Relaxed structures: amorphous SiO2/HfO2 with an oxide layer of 75% W and 25% Gd

Each slab has the added oxide between SiO2 below and HfO2 above. Learned potentials melted, quenched and relaxed it. DFT then relaxed only its middle, for up to 12 steps.

A slab (Gd2Hf24O117Si24W6), relaxed in r2SCAN:
173
Lattice="10.5 0 0 0 10.5 0 0 0 31" pbc="T T F"
O 8.393 4.509 5.425
O 8.244 7.063 5.415
O 7.973 9.884 5.499
O 0.347 5.81 5.636
O 7.394 2.097 5.767
O 5.726 4.216 5.9
O 3.001 4.612 5.929
Si 9.213 5.822 5.951
O 9.852 1.128 6.103
Si 7.237 3.66 6.203
Si 8.248 0.815 6.275
O 0.649 3.451 6.346
Si 8.273 8.459 6.256
Si 1.443 4.853 6.439
O 4.195 2.248 6.536
Si 4.308 3.884 6.623
O 9.821 8.393 6.693
Si 0.405 1.994 6.983
O 1.873 1.411 7.234
O 1.326 9.439 7.503
Si 3.43 1.327 7.623
O 9.158 5.789 7.578
O 7.431 8.527 7.671
O 3.8 10.243 7.728
O 7.784 0.582 7.829
O 7.485 3.846 7.816
O 1.698 5.361 7.97
Si 0.031 8.687 8.096
O 4.382 4.26 8.227
O 3.086 7.684 8.29
O 10.147 2.132 8.379
Si 2.68 9.255 8.351
Si 8.338 4.94 8.674
Si 7.905 9.722 8.71
Si 1.965 6.646 8.909
O 0.535 7.417 8.966
O 9.495 9.501 9.04
O 3.798 1.893 9.096
Si 4.483 3.286 9.558
O 7.458 5.983 9.557
O 9.342 4.181 9.705
O 6.775 9.82 9.831
Si 9.934 2.67 9.877
O 2.402 9.706 9.866
O 5.296 7.492 10.036
O 5.931 2.861 10.226
O 2.221 6.402 10.512
O 8.934 1.765 10.747
O 0.876 2.603 10.656
Si 6.528 6.624 10.708
O 3.638 3.963 10.765
Si 5.856 8.889 10.767
O 4.614 9.738 11.373
Si 2.981 9.825 11.362
O 6.949 7.967 11.629
Si 6.2 2.282 11.747
O 6.233 5.454 11.774
Si 1.642 7.163 11.828
O 0.003 7.317 11.854
O 9.242 9.694 11.853
O 2.357 0.685 11.955
O 6.884 0.84 11.976
Si 1.323 1.936 12.072
O 2.432 8.528 12.158
W 8.787 0.722 12.428
Si 3.699 3.614 12.36
O 4.762 2.382 12.503
O 7.261 3.228 12.578
O 8.761 5.352 12.591
O 10.488 1.542 12.894
O 2.187 3.094 12.865
Si 7.225 4.807 12.878
O 1.593 6.313 13.237
O 3.973 4.809 13.36
W 9.977 6.42 13.476
O 8.373 0.377 14.169
O 6.879 5.195 14.375
O 9.014 7.612 14.355
Gd 2.38 4.888 14.796
O 0.013 5.289 14.775
O 0.81 8.912 15.012
Gd 7.656 9.232 15.484
O 6.086 7.777 15.621
O 3.081 2.322 15.711
Hf 6.098 5.921 15.99
O 6.297 0.662 16.19
O 4.189 5.418 16.164
O 2.192 6.757 16.491
W 1.446 8.414 16.527
O 6.315 3.601 16.57
O 3.078 9.294 16.636
O 10.297 7.328 17.044
O 0.696 2.044 17.079
O 7.787 6.334 17.126
W 6.688 2.024 17.236
O 1.952 4.345 17.168
W 2.464 2.546 17.308
O 8.474 2.068 17.471
O 8.512 9.412 17.541
Hf 3.418 5.623 17.972
O 4.017 3.292 18.152
W 9.166 6.581 18.214
O 0.998 9.335 18.183
O 5.464 5.875 18.328
Hf 10.045 2.946 18.44
O 9.926 4.967 18.414
O 2.736 0.991 18.609
Hf 3.421 9.484 18.583
O 5.955 1.793 18.925
Hf 9.622 9.643 19.037
O 3.272 7.468 19.087
O 5.258 9.732 19.056
O 10.298 1.108 19.428
O 1.238 3.223 19.476
O 9.602 7.743 19.602
Si 6.145 5.834 19.788
O 7.781 6.039 19.767
O 3.388 4.797 19.997
Hf 4.688 3.091 20.083
O 8.753 3.081 20.163
Hf 1.75 0.932 20.434
O 8.068 10.478 20.388
O 6.209 4.34 20.459
Hf 6.072 0.048 20.639
O 2.818 9.633 20.601
O 5.317 6.674 20.897
O 3.031 2.374 21.072
Hf 1.862 4.168 21.139
Hf 9.215 1.436 21.201
Hf 3.625 7.659 21.178
O 0.168 10.087 21.23
O 5.64 1.861 21.407
Hf 8.436 4.768 21.374
O 10.376 5.088 21.524
O 0.6 2.148 21.68
O 2.209 6.246 21.839
O 5.394 9.146 21.798
O 7.612 6.2 22.592
O 9.017 3.214 22.815
O 9.798 7.58 22.836
O 4.115 3.932 23.062
Hf 0.04 9.462 23.136
O 4.132 0.552 23.222
O 6.745 0.55 23.171
O 9.453 0.654 23.2
O 6.643 3.997 23.181
O 4.182 7.402 23.186
O 1.36 4.024 23.405
Hf 0.691 6.021 23.387
Hf 5.622 2.278 23.557
Hf 5.728 5.812 23.588
O 1.432 0.365 23.729
Hf 0.29 2.223 23.665
O 1.454 7.969 23.935
Hf 5.529 9.491 23.9
Hf 8.303 7.233 24.259
O 6.328 7.76 24.389
Hf 8.214 3.925 24.583
O 9.607 5.657 24.595
Hf 8.082 0.612 24.736
Hf 2.908 4.027 24.707
O 9.042 9.133 24.698
Hf 3.148 7.374 24.844
Hf 3.008 0.748 24.868
O 4.255 2.348 25.098
O 6.976 2.364 25.066
O 4.333 5.64 25.107
O 7.177 5.599 25.085
O 1.879 5.783 25.149
O 9.451 2.281 25.217
O 1.777 2.357 25.27
O 3.709 9.329 25.293
O 6.466 10.168 25.475

A slab (Gd2Hf24O117Si24W6), relaxed in r2SCAN:
173
Lattice="10.5 0 0 0 10.5 0 0 0 30" pbc="T T F"
O 4.413 2.258 5.024
O 3.94 5.146 5.075
O 2.058 3.404 5.213
O 4.41 7.723 5.329
O 5.436 10.142 5.416
O 2.868 0.084 5.485
O 1.858 6.798 5.484
O 9.622 7.086 5.533
Si 3.628 3.621 5.559
O 0.536 1.276 5.722
O 7.02 7.79 5.69
Si 4.308 0.776 5.773
Si 3.434 6.524 5.811
O 0.703 9.109 5.903
Si 5.616 8.594 5.98
Si 0.883 2.815 6.143
O 10.113 3.799 6.054
O 7.891 5.193 6.163
Si 0.564 7.515 6.161
Si 1.424 10.497 6.222
Si 8.194 6.815 6.284
Si 8.693 3.921 6.827
O 8.135 2.381 6.875
O 3.928 3.719 7.147
O 4.317 1.161 7.365
O 3.536 6.479 7.42
O 5.439 8.671 7.596
O 1.507 2.741 7.659
O 1.609 0.13 7.844
O 0.491 7.145 7.757
O 6.822 0.281 7.893
O 8.406 7.182 7.865
Si 4.563 2.6 8.102
Si 7.302 1.797 8.159
O 6.127 2.892 8.2
O 8.848 4.271 8.388
Si 1.221 1.483 8.646
Si 6.03 9.64 8.747
O 10.13 1.417 8.839
Si 9.74 7.282 8.803
Si 3.415 6.206 9.008
O 2.51 4.875 9.35
O 9.902 8.725 9.512
O 4.078 2.808 9.613
O 4.939 5.99 9.617
O 7.832 1.712 9.708
O 7.084 8.838 9.688
O 2.722 7.479 9.774
O 4.931 10.247 9.778
Si 8.825 4.63 9.95
O 9.624 6.08 9.951
O 1.747 2.124 10.051
Si 9.363 1.728 10.233
Si 2.704 3.46 10.155
O 7.275 4.799 10.463
O 9.525 3.323 10.714
Si 5.979 5.71 10.841
Si 10.015 9.277 11.048
O 9.829 0.43 11.143
Si 2.465 8.017 11.303
Si 7.158 8.533 11.287
Si 4.762 10.209 11.427
O 6.585 7.037 11.513
O 0.964 8.658 11.537
O 2.744 3.916 11.706
O 3.532 9.155 11.696
O 8.698 8.662 11.801
O 5.03 5.001 12.01
O 6.147 9.548 12.025
O 4.593 1.144 12.08
O 2.77 6.646 12.2
Si 3.413 5.197 12.495
Gd 5.061 2.806 13.352
O 7.158 2.727 14.045
O 3.472 4.638 13.995
O 10.421 0.14 14.569
O 0.627 5.39 14.78
O 3.825 1.568 14.88
O 8.532 4.5 15.318
O 5.38 3.49 15.645
O 1.103 2.381 15.869
W 7.178 3.025 15.877
Gd 2.418 4.237 15.897
W 10.389 1.047 16.028
W 9.871 5.468 16.009
O 8.76 1.892 16.192
O 1.763 7.275 16.276
W 4.451 1.642 16.549
O 6.595 6.834 16.505
O 9.29 7.119 16.496
O 6.313 1.433 16.655
O 3.812 0.185 17.341
O 7.589 9.365 17.338
O 3.512 2.905 17.407
O 7.302 3.994 17.441
O 0.234 4.687 17.394
O 0.229 10.45 17.427
O 3.399 5.472 17.581
W 7.638 7.603 17.628
W 2.641 7.172 17.767
O 4.064 8.231 17.803
O 8.395 6.207 18.965
O 6.371 8.016 19.034
O 1.871 8.579 18.993
O 5.47 3.14 19.215
O 1.699 6.16 19.226
O 9.085 8.597 19.25
Hf 3.655 9.89 19.298
O 5.543 0.243 19.39
O 2.005 0.575 19.371
O 8.976 0.649 19.375
O 2 3.49 19.38
O 9.074 3.567 19.41
O 5.492 5.649 19.412
Hf 3.884 4.37 19.519
Hf 7.175 4.42 19.457
Hf 0.195 9.921 19.497
Hf 0.321 4.49 19.633
Hf 7.372 9.832 19.613
O 3.862 8.268 20.605
Hf 5.509 1.806 20.795
Hf 2.031 1.956 20.84
Hf 9.006 2.031 20.843
Hf 5.619 7.107 20.77
Hf 8.958 7.234 20.805
Hf 1.997 7.308 20.869
O 7.205 3.036 20.984
O 0.302 8.374 21.002
O 3.804 3.003 21.052
O 0.296 3.067 21.114
O 3.745 0.484 21.204
O 0.247 0.556 21.235
O 0.134 5.807 21.182
O 3.632 5.752 21.178
O 7.316 5.79 21.235
O 7.31 8.407 21.175
O 7.268 0.567 21.275
O 1.999 1.677 22.897
O 5.501 1.675 22.895
O 9.001 1.675 22.895
O 2 6.928 22.904
O 5.499 6.926 22.899
O 9.005 6.924 22.902
O 2.002 4.402 23.097
O 5.501 4.401 23.095
O 9.004 4.4 23.095
O 2.002 9.65 23.094
O 5.503 9.649 23.091
O 9.006 9.648 23.094
Hf 0.254 0.264 23.381
Hf 3.753 0.264 23.38
Hf 7.255 0.263 23.379
Hf 0.252 5.516 23.388
Hf 3.752 5.516 23.387
Hf 7.253 5.513 23.386
Hf 2.001 2.928 24.483
Hf 5.502 2.926 24.48
Hf 9.002 2.926 24.481
Hf 2.002 8.18 24.487
Hf 5.503 8.179 24.483
Hf 9.005 8.178 24.485
O 7.252 1.634 24.848
O 0.249 1.632 24.853
O 3.754 1.633 24.85
O 0.252 4.073 24.91
O 3.751 4.074 24.91
O 7.252 4.074 24.908
O 0.25 6.883 24.863
O 3.758 6.885 24.859
O 7.25 6.885 24.854
O 0.255 9.325 24.91
O 3.752 9.326 24.907
O 7.254 9.326 24.906

A slab (Gd2Hf24O117Si24W6), relaxed in r2SCAN:
173
Lattice="10.5 0 0 0 10.5 0 0 0 31" pbc="T T F"
O 0.461 9.756 5.403
O 0.655 1.933 5.508
O 9.621 7.134 5.598
O 3.019 0.403 5.836
O 9.746 4.379 5.902
Si 1.363 0.512 6.012
Si 9.87 8.713 6.097
O 8.379 9.39 6.087
Si 10.28 2.947 6.493
Si 9.252 5.818 6.546
O 5.738 10.232 6.516
Si 4.124 10.233 6.893
O 8.962 2.128 7.031
O 7.651 5.815 6.952
O 4.944 6.432 7.03
O 3.642 8.702 6.954
Si 7.14 9.61 7.144
O 2.16 6.698 7.493
O 0.056 8.493 7.549
O 1.25 0.537 7.629
Si 6.43 6.566 7.744
Si 3.674 7.267 7.665
O 0.745 3.134 7.809
O 6.796 8.162 7.807
O 10.139 5.967 7.902
Si 0.728 7.141 8.145
O 7.773 0.113 8.257
O 4.055 0.388 8.387
Si 8.644 1.46 8.483
Si 0.999 1.764 8.665
O 10.049 1.379 9.336
O 6.143 5.999 9.266
O 3.961 7.389 9.26
O 7.531 2.205 9.415
O 2.325 2.124 9.487
Si 3.714 1.294 9.69
O 0.963 7.319 9.728
O 4.956 2.302 10.042
Si 5.121 6.808 10.246
Si 6.479 2.055 10.643
O 3.254 0.327 10.875
O 5.656 8.121 11.039
Si 1.275 7.34 11.299
O 4.815 5.658 11.351
O 6.187 0.71 11.521
O 7.246 2.996 11.717
O 2.231 8.579 11.654
O 2.077 6.03 11.847
O 8.733 5.211 11.963
O 10.405 7.339 12.137
O 7.881 7.586 12.125
Si 2.815 9.98 12.16
Si 6.415 8.079 12.492
Si 7.804 4.11 12.703
Si 9.056 6.661 12.687
Si 5.12 5.585 12.947
Si 5.66 0.203 12.988
O 4.181 9.958 13.011
O 1.627 0.114 13.069
O 6.415 4.684 13.33
O 6.628 9.447 13.296
Si 2.228 5.685 13.416
O 5.509 7.086 13.413
O 3.731 5.054 13.633
O 0.695 2.345 13.864
O 8.84 3.639 13.926
O 0.944 4.803 13.856
O 5.634 1.245 14.182
O 8.986 6.469 14.277
Si 1.232 0.923 14.397
Si 10.432 3.649 14.363
O 2.128 7.027 14.36
O 10.462 0.442 15.352
O 2.378 0.918 15.537
O 6.171 5.769 15.796
Gd 4.582 0.894 15.988
O 10.257 3.839 15.998
O 4.522 3.221 16.11
Gd 8.437 5.53 16.091
W 1.821 7.229 16.223
O 1.117 8.909 16.169
O 3.902 9.003 16.171
O 3.29 5.826 16.295
O 0.335 6.386 16.483
W 4.833 4.903 16.602
O 7.222 3.822 17.044
W 0.717 0.09 17.076
O 6.529 1.304 17.18
O 0.983 1.973 17.534
W 0.253 3.635 17.917
W 4.13 8.611 17.914
O 5.377 7.416 17.957
O 2.48 7.54 17.958
O 9.797 10.164 18.01
O 9.127 2.21 18.095
W 7.386 2.463 18.186
O 1.741 4.568 18.18
O 9.353 4.903 18.211
O 2.113 10.171 18.218
O 5.159 4.812 18.341
O 5.061 10.178 18.269
O 0.211 3.501 19.844
O 7.161 3.622 19.791
O 7.158 1.13 19.868
O 3.745 8.854 19.936
O 3.726 3.68 20.143
O 0.295 8.886 20.092
O 7.326 9.078 20.067
O 0.309 0.876 20.191
O 0.271 6.05 20.221
O 7.267 6.132 20.165
O 3.717 6.154 20.181
O 3.742 0.869 20.266
Hf 8.987 5.011 20.338
Hf 9.136 10.047 20.332
Hf 5.531 10.19 20.32
Hf 2.071 4.911 20.367
Hf 5.422 4.935 20.381
Hf 2.007 10.149 20.401
Hf 0.227 2.26 21.605
Hf 3.723 2.319 21.612
Hf 7.232 2.303 21.593
Hf 0.299 7.529 21.609
Hf 3.767 7.551 21.618
Hf 7.265 7.611 21.574
O 8.965 3.463 21.669
O 5.49 8.71 21.745
O 1.891 3.456 21.782
O 5.564 3.461 21.8
O 2.066 8.705 21.841
O 9.046 8.684 21.831
O 5.614 0.926 22.016
O 8.936 0.901 21.967
O 5.497 6.204 22.045
O 9.005 6.195 22.044
O 1.976 0.947 22.078
O 2.03 6.172 22.059
O 0.26 2.08 23.706
O 3.757 2.081 23.703
O 7.259 2.082 23.703
O 0.262 7.333 23.699
O 3.76 7.332 23.701
O 7.262 7.333 23.7
O 0.257 4.805 23.9
O 3.76 4.805 23.899
O 7.257 4.804 23.898
O 0.259 10.053 23.899
O 3.759 10.054 23.896
O 7.261 10.056 23.898
Hf 2.009 0.668 24.187
Hf 5.51 0.669 24.185
Hf 9.011 0.67 24.189
Hf 2.008 5.918 24.183
Hf 5.509 5.92 24.185
Hf 9.007 5.918 24.186
Hf 0.258 3.332 25.29
Hf 3.759 3.332 25.288
Hf 7.256 3.332 25.288
Hf 0.259 8.58 25.287
Hf 3.759 8.582 25.285
Hf 7.26 8.583 25.285
O 2.009 2.037 25.66
O 5.508 2.036 25.658
O 9.01 2.038 25.66
O 2.008 4.478 25.711
O 5.508 4.478 25.712
O 9.005 4.478 25.714
O 2.008 7.287 25.655
O 5.511 7.288 25.656
O 9.009 7.287 25.657
O 2.01 9.728 25.713
O 5.508 9.728 25.71
O 9.008 9.729 25.715

A slab (Gd2Hf24O117Si24W6), relaxed in r2SCAN:
173
Lattice="10.5 0 0 0 10.5 0 0 0 31" pbc="T T F"
O 3.448 8.718 5.489
O 0.634 7.739 5.643
O 6.03 9.548 5.618
O 8.596 8.468 5.977
O 4.009 0.845 6.085
O 7.993 0.663 6.25
Si 2.166 7.961 6.214
Si 4.506 9.771 6.2
O 9.42 3.087 6.368
O 2.666 6.396 6.441
Si 7.485 9.611 6.391
O 9.349 5.873 6.46
Si 9.773 7.464 6.533
O 10.472 0.589 6.634
O 3.148 3.468 6.552
Si 9.185 1.55 6.928
Si 3.411 1.947 7.147
Si 2.521 4.906 7.149
Si 9.834 4.478 7.174
O 0.948 4.583 7.322
O 1.863 9.152 7.329
Si 1.078 0.036 7.69
O 2.069 1.305 7.806
O 4.611 9.432 7.797
O 7.209 9.273 7.954
O 10.144 7.732 8.11
O 4.399 2.02 8.445
O 8.902 1.745 8.528
O 3.348 5.159 8.506
O 9.188 4.302 8.662
Si 5.838 8.989 8.752
O 6.752 3.181 8.928
O 0.243 10.16 9.03
O 5.655 7.423 9.14
Si 8.33 3.045 9.282
Si 10.375 8.602 9.466
Si 5.32 2.776 9.56
O 6.009 10.078 9.958
Si 3.406 5.011 10.075
O 4.697 4.091 10.258
O 8.983 8.468 10.322
O 1.044 7.977 10.422
O 2.111 4.358 10.716
O 3.659 6.485 10.666
Si 5.129 7.122 10.707
O 5.513 1.914 10.92
O 8.46 2.745 10.857
Si 6.043 9.815 11.544
O 6.008 6.129 11.633
O 5.078 8.507 11.557
O 0.287 3.13 11.898
Si 8.727 8.435 11.935
Si 1.153 4.483 12.011
O 0.411 5.92 11.973
Si 0.943 7.495 12.009
O 7.555 9.588 12.119
Si 9.275 2.738 12.252
Si 5.317 1.98 12.52
O 10.221 8.479 12.576
O 5.455 0.321 12.721
O 8.041 7.175 12.656
O 2.244 7.564 12.921
O 9.128 1.342 13.1
O 3.887 2.503 13.054
Si 6.607 6.577 13.092
O 8.739 3.939 13.171
O 6.418 2.857 13.285
O 2.002 4.37 13.387
O 5.614 7.566 13.93
Si 3.269 3.608 14.085
Si 7.407 3.887 14.082
O 6.81 5.36 14.095
O 3.415 10.128 14.512
O 4.169 4.806 14.596
Gd 3.393 6.848 14.634
O 0.429 0.174 14.704
W 8.757 0.472 14.783
O 8.391 9.25 14.838
O 7.033 0.911 14.86
Gd 5.77 9.53 14.901
O 2.672 2.728 15.379
W 1.88 9.897 15.395
O 1.584 8.176 15.546
O 7.822 3.497 15.576
O 0.002 3.233 15.764
O 4.272 8.275 16.259
O 9.151 1.074 16.459
O 2.07 5.117 16.645
W 1.537 3.463 16.698
O 9.677 6.207 16.777
Hf 8.866 2.983 17.127
O 2.245 10.489 17.129
O 6.017 9.99 17.202
O 6.947 2.044 17.549
Hf 3.998 9.356 17.833
O 0.065 3.749 18.123
O 7.854 4.663 18.144
O 7.656 7.564 18.245
O 2.166 2.569 18.268
W 8.902 6.235 18.293
O 4.331 0.801 18.401
W 6.2 0.801 18.525
O 10.274 0.194 18.815
O 2.428 8.87 19.018
O 10.361 7.756 19.058
Hf 1.593 0.676 19.223
O 8.458 2.614 19.628
O 4.989 9.045 19.628
O 7.386 10.307 19.55
O 5.043 6.176 19.691
O 5.693 2.326 19.846
O 9.909 5.457 19.776
Hf 1.174 4.106 19.861
O 2.075 6.033 19.855
Hf 6.513 7.658 20.042
Hf 7.01 3.947 20.082
W 1.331 7.819 20.172
O 7.45 5.898 20.317
Hf 9.287 9.743 20.265
O 0.746 2.156 20.398
O 3.08 0.668 20.792
O 3.064 3.874 20.766
O 0.877 9.57 20.78
O 8.386 7.997 20.97
Hf 3.885 5.79 21.134
Hf 4.323 2.294 21.327
Hf 9.477 2.47 21.34
O 3.004 7.726 21.356
Hf 4.119 9.459 21.451
Hf 9.076 5.986 21.575
O 9.277 0.562 21.676
O 5.451 4.127 21.674
O 8.242 4.069 21.676
O 0.274 4.231 21.721
O 0.342 7.249 21.695
O 5.363 0.567 21.822
O 5.545 7.771 21.792
O 2.064 2.378 23.35
O 2.067 5.867 23.345
O 7.316 5.87 23.348
O 2.066 9.37 23.349
O 7.314 2.368 23.351
O 7.317 9.364 23.35
O 4.789 2.368 23.544
O 10.037 2.373 23.541
O 4.791 5.868 23.541
O 10.04 5.87 23.538
O 4.79 9.367 23.541
O 10.042 9.373 23.543
Hf 0.655 0.623 23.834
Hf 5.905 0.617 23.834
Hf 0.657 4.122 23.831
Hf 5.906 4.119 23.833
Hf 0.657 7.619 23.829
Hf 5.909 7.617 23.834
Hf 3.32 2.369 24.932
Hf 8.571 2.37 24.934
Hf 3.321 5.867 24.929
Hf 8.574 5.868 24.931
Hf 3.322 9.366 24.931
Hf 8.572 9.368 24.932
O 2.028 0.625 25.303
O 7.277 0.619 25.304
O 2.029 4.125 25.306
O 7.28 4.122 25.304
O 2.03 7.619 25.3
O 7.281 7.619 25.307
O 4.468 0.616 25.356
O 9.719 0.621 25.359
O 4.471 4.118 25.357
O 9.721 4.12 25.357
O 4.471 7.617 25.357
O 9.722 7.618 25.353

A slab (Gd2Hf24O117Si24W6), relaxed in r2SCAN:
173
Lattice="10.5 0 0 0 10.5 0 0 0 30" pbc="T T F"
O 0.962 0.732 5.115
O 6.463 9.793 5.061
O 8.982 10.395 5.122
O 3.79 0.089 5.343
O 8.366 7.775 5.299
O 9.45 2.54 5.363
O 7.145 3.904 5.442
Si 7.912 9.303 5.64
Si 9.97 1.032 5.723
O 9.337 5.275 5.672
O 4.889 5.607 5.745
O 4.597 8.189 5.79
Si 5.062 9.721 5.899
Si 2.286 0.317 5.979
O 4.737 3.018 5.985
Si 8.681 3.822 6.01
Si 5.747 4.28 6.177
Si 9.066 6.73 6.354
Si 4.341 6.861 6.65
O 0.046 7.358 6.684
O 1.889 9.407 6.691
O 2.49 1.681 6.852
O 2.732 6.909 6.996
Si 3.699 2.698 7.175
Si 1.471 7.931 7.248
O 9.979 0.842 7.338
O 7.829 9.237 7.274
O 5.452 10.163 7.438
O 8.748 3.639 7.63
O 8.011 6.479 7.614
O 3.157 4.156 7.715
O 6.177 4.528 7.728
O 5.326 6.929 7.96
Si 6.609 5.971 8.334
Si 6.807 9.943 8.329
O 4.516 2.015 8.394
O 0.675 4.201 8.354
O 7.737 0.705 8.812
Si 9.373 0.777 8.847
O 1.281 8.139 8.825
Si 9.736 3.692 8.906
Si 2.144 4.199 8.97
O 9.763 2.197 9.551
O 9.993 9.978 9.63
O 6.378 9.198 9.683
O 2.438 2.821 9.795
Si 4.009 2.377 9.902
O 6.827 6.057 9.913
O 9.365 4.808 10.011
O 2.375 5.434 9.986
Si 0.41 8.696 10.055
O 4.882 3.673 10.378
O 10.041 7.419 10.59
O 4.09 1.276 11.071
Si 9.772 5.905 11.14
O 4.175 8.878 11.116
O 1.491 9.139 11.182
Si 5.779 9.145 11.19
Si 6.907 6.343 11.501
Si 2.223 5.494 11.61
Si 4.868 4.112 11.943
O 0.615 5.348 11.919
O 6.524 7.872 11.874
Si 2.809 8.566 11.926
O 6.046 0.017 12.033
O 8.413 6.019 12.037
O 2.689 6.943 12.114
O 5.813 5.38 12.205
O 3.288 4.448 12.299
Si 4.956 1.174 12.47
O 5.455 2.792 12.732
O 2.884 9.015 13.464
O 4.327 0.951 13.896
Hf 2.795 7.738 14.921
O 6.007 4.671 14.979
O 2.63 5.679 15.027
O 7.134 1.045 15.06
O 5.002 7.255 15.181
Gd 5.235 2.372 15.317
O 0.804 7.783 15.312
O 0.391 4.356 15.512
W 6.335 6.225 15.812
O 7.876 7.256 15.876
O 1.654 0.806 15.992
O 9.173 10.009 16.076
O 8.152 4.72 16.325
O 3.607 3.553 16.449
W 2.199 4.624 16.447
O 3.191 8.867 16.428
W 8.094 0.903 16.53
Hf 9.955 8.141 16.592
O 9.304 2.316 16.819
O 4.241 0.79 16.863
W 9.691 4.202 16.898
W 2.649 0.005 17.137
O 6.62 2.383 17.252
O 10.144 6.095 17.368
O 5.808 5.954 17.512
O 1.127 3.439 17.643
O 0.868 9.223 17.602
O 2.291 5.827 17.752
O 7.374 10.494 17.901
O 1.944 0.954 18.812
O 9.647 4.127 18.935
Gd 5.659 9.472 18.862
Hf 5.922 2.771 19.029
O 9.691 8.016 19.039
O 3.354 9.554 19.035
O 4.571 7.406 19.148
O 7.041 7.502 19.09
O 4.622 4.413 19.203
O 7.079 4.584 19.189
Hf 0.484 6.113 19.229
O 5.028 1.05 19.334
O 9.998 0.833 19.355
Hf 0.717 2.577 19.462
W 5.856 6.078 19.555
Hf 0.702 9.558 19.563
O 1.559 7.557 19.978
O 1.531 4.634 20.061
O 7.439 2.398 20.33
O 7.36 9.68 20.504
Hf 3.417 0.741 20.551
Hf 8.394 7.908 20.602
Hf 3.339 8.121 20.643
Hf 8.547 0.752 20.711
Hf 8.463 4.287 20.652
O 2.205 2.409 20.777
Hf 3.346 4.154 20.762
O 9.693 6.039 20.905
O 9.854 2.72 21.133
O 4.446 6.049 21.114
O 7.061 6.103 21.062
O 2.036 9.79 21.085
O 4.658 2.661 21.179
O 9.803 9.499 21.162
O 4.689 9.574 21.173
O 3.437 0.848 22.781
O 8.69 0.854 22.767
O 3.437 4.338 22.788
O 8.69 4.35 22.767
O 3.44 7.836 22.78
O 8.692 7.848 22.764
O 0.715 0.85 22.976
O 5.96 0.85 22.964
O 0.715 4.348 22.979
O 5.962 4.348 22.97
O 5.963 7.846 22.96
O 0.718 7.851 22.971
Hf 4.842 2.598 23.266
Hf 10.099 2.6 23.258
Hf 4.845 6.096 23.265
Hf 10.101 6.1 23.255
Hf 4.847 9.596 23.258
Hf 10.102 9.6 23.256
Hf 7.431 0.851 24.349
Hf 7.433 7.849 24.346
Hf 2.182 0.846 24.367
Hf 2.18 4.345 24.372
Hf 7.434 4.35 24.352
Hf 2.182 7.845 24.365
O 3.473 2.59 24.745
O 8.721 2.604 24.724
O 3.472 6.095 24.74
O 8.722 6.104 24.718
O 3.474 9.591 24.728
O 8.721 9.601 24.716
O 1.03 2.597 24.796
O 6.282 2.6 24.786
O 1.03 6.1 24.792
O 6.282 6.103 24.786
O 1.031 9.598 24.793
O 6.282 9.6 24.779
